Relaxed surfaces of ErPt6Ga3 (R-3c)

Miller indices refer to the conventional cell with roughly a = 7.6 Å, c = 38.4 Å. A slab's termination, or an adsorbate's site, needn't be the most stable one. Unless it was free, the lattice is the bulk crystal's, which may come from another functional.

A (0001) slab (4 Er, 12 Ga and 24 Pt atoms), relaxed in r2SCAN with the first 15 atoms held:
40
Lattice="7.5824 0 0 -3.7912 6.5665 0 0 0 28.0468" pbc="T T F"
Pt 1.245 2.275 12.593
Pt -2.443 4.351 12.593
Pt 1.198 6.507 12.593
Ga 2.455 0.109 13.135
Ga 6.26 2.071 13.135
Ga 2.658 4.386 13.135
Pt 0 0 13.907
Pt 3.791 2.189 14.14
Pt 0 4.378 14.374
Ga 1.322 2.306 15.145
Ga -2.455 4.269 15.145
Ga 1.133 6.558 15.145
Pt 2.443 0.027 15.688
Pt 6.337 2.102 15.688
Pt 2.593 4.437 15.688
Pt 3.791 2.189 8.148
Pt 0 0 8.15
Ga 2.45 0.126 8.53
Ga 6.248 2.059 8.53
Ga 2.675 4.382 8.53
Pt 1.18 2.348 9.154
Pt -2.348 4.371 9.154
Pt 1.168 6.414 9.154
Er 0 0 10.885
Er 3.791 2.189 10.873
Pt -0.814 2.947 10.863
Pt 1.646 4.388 10.863
Pt -0.832 5.797 10.863
Er 3.791 2.189 17.338
Pt 5.938 0.019 17.413
Pt 0.838 1.414 17.413
Pt 4.597 5.133 17.413
Er 0 4.378 17.472
Pt -1.107 2.102 19.119
Pt 2.524 4.557 19.119
Pt -1.418 6.474 19.119
Ga 1.311 2.452 19.689
Ga -2.324 4.205 19.689
Ga 1.013 6.476 19.689
Pt 3.791 2.189 20.015

A (0001) slab (8 Er, 24 Ga and 48 Pt atoms), relaxed in r2SCAN:
80
Lattice="7.5824 0 0 0 13.133 0 0 0 28.2806" pbc="T T F"
Pt 0.015 13.105 8.13
Pt 3.807 2.248 8.185
Pt 7.557 8.664 8.226
Ga 2.46 0.148 8.519
Ga 6.25 2.019 8.524
Ga 6.505 10.917 8.529
Ga 2.749 4.469 8.582
Ga 6.029 6.735 8.569
Ga 2.472 8.539 8.585
Pt 4.89 8.872 9.15
Pt 1.45 10.911 9.147
Pt 4.95 12.961 9.112
Pt 1.181 2.335 9.156
Pt 5.193 4.477 9.154
Pt 1.29 6.407 9.165
Pt 6.75 2.952 10.828
Pt 6.782 5.815 10.833
Er 3.761 6.571 10.804
Pt 5.441 10.964 10.842
Er 3.785 2.152 10.888
Pt 1.628 4.36 10.864
Er 0.007 8.783 10.92
Pt 2.972 9.53 10.885
Pt 2.956 12.356 10.852
Er 0.01 13.129 10.869
Pt 1.228 2.286 12.619
Pt 5.155 4.346 12.585
Pt 1.189 6.496 12.599
Pt 5.042 8.867 12.601
Pt 1.369 10.921 12.633
Pt 4.966 13.06 12.629
Ga 2.441 0.112 13.124
Ga 6.256 2.063 13.096
Ga 2.673 4.386 13.097
Ga 6.242 6.683 13.082
Ga 2.472 8.632 13.125
Ga 6.449 10.96 13.114
Pt 3.795 6.568 13.869
Pt 7.577 13.13 13.93
Pt 3.791 2.189 14.14
Pt 0 8.755 14.14
Pt 0.005 4.38 14.351
Pt 3.787 10.942 14.412
Ga 1.326 2.314 15.185
Ga 5.141 4.266 15.156
Ga 1.134 6.55 15.167
Ga 5.11 8.878 15.155
Ga 1.34 10.828 15.198
Ga 4.91 13.125 15.183
Pt 6.213 6.59 15.648
Pt 2.428 0.032 15.695
Pt 6.354 2.091 15.662
Pt 2.616 4.451 15.652
Pt 2.541 8.644 15.679
Pt 6.393 11.015 15.681
Pt 5.954 0.018 17.417
Er 3.797 2.225 17.392
Er 7.573 4.382 17.412
Pt 4.626 5.155 17.428
Pt 2.141 6.547 17.438
Pt 4.611 7.981 17.396
Er 7.575 8.728 17.361
Pt 0.8 11.696 17.448
Pt 0.832 1.426 17.452
Er 3.821 10.94 17.477
Pt 6.401 2.043 19.124
Pt 6.132 6.6 19.133
Pt 2.693 8.639 19.131
Pt 6.293 11.104 19.116
Pt 2.389 13.034 19.127
Pt 2.633 4.55 19.168
Ga 5.11 8.972 19.696
Ga 1.553 10.775 19.711
Ga 4.834 13.041 19.699
Ga 1.332 2.359 19.757
Ga 5.122 4.23 19.762
Ga 1.077 6.594 19.751
Pt 3.775 2.129 20.095
Pt 0.025 8.846 20.054
Pt 7.567 4.406 20.151
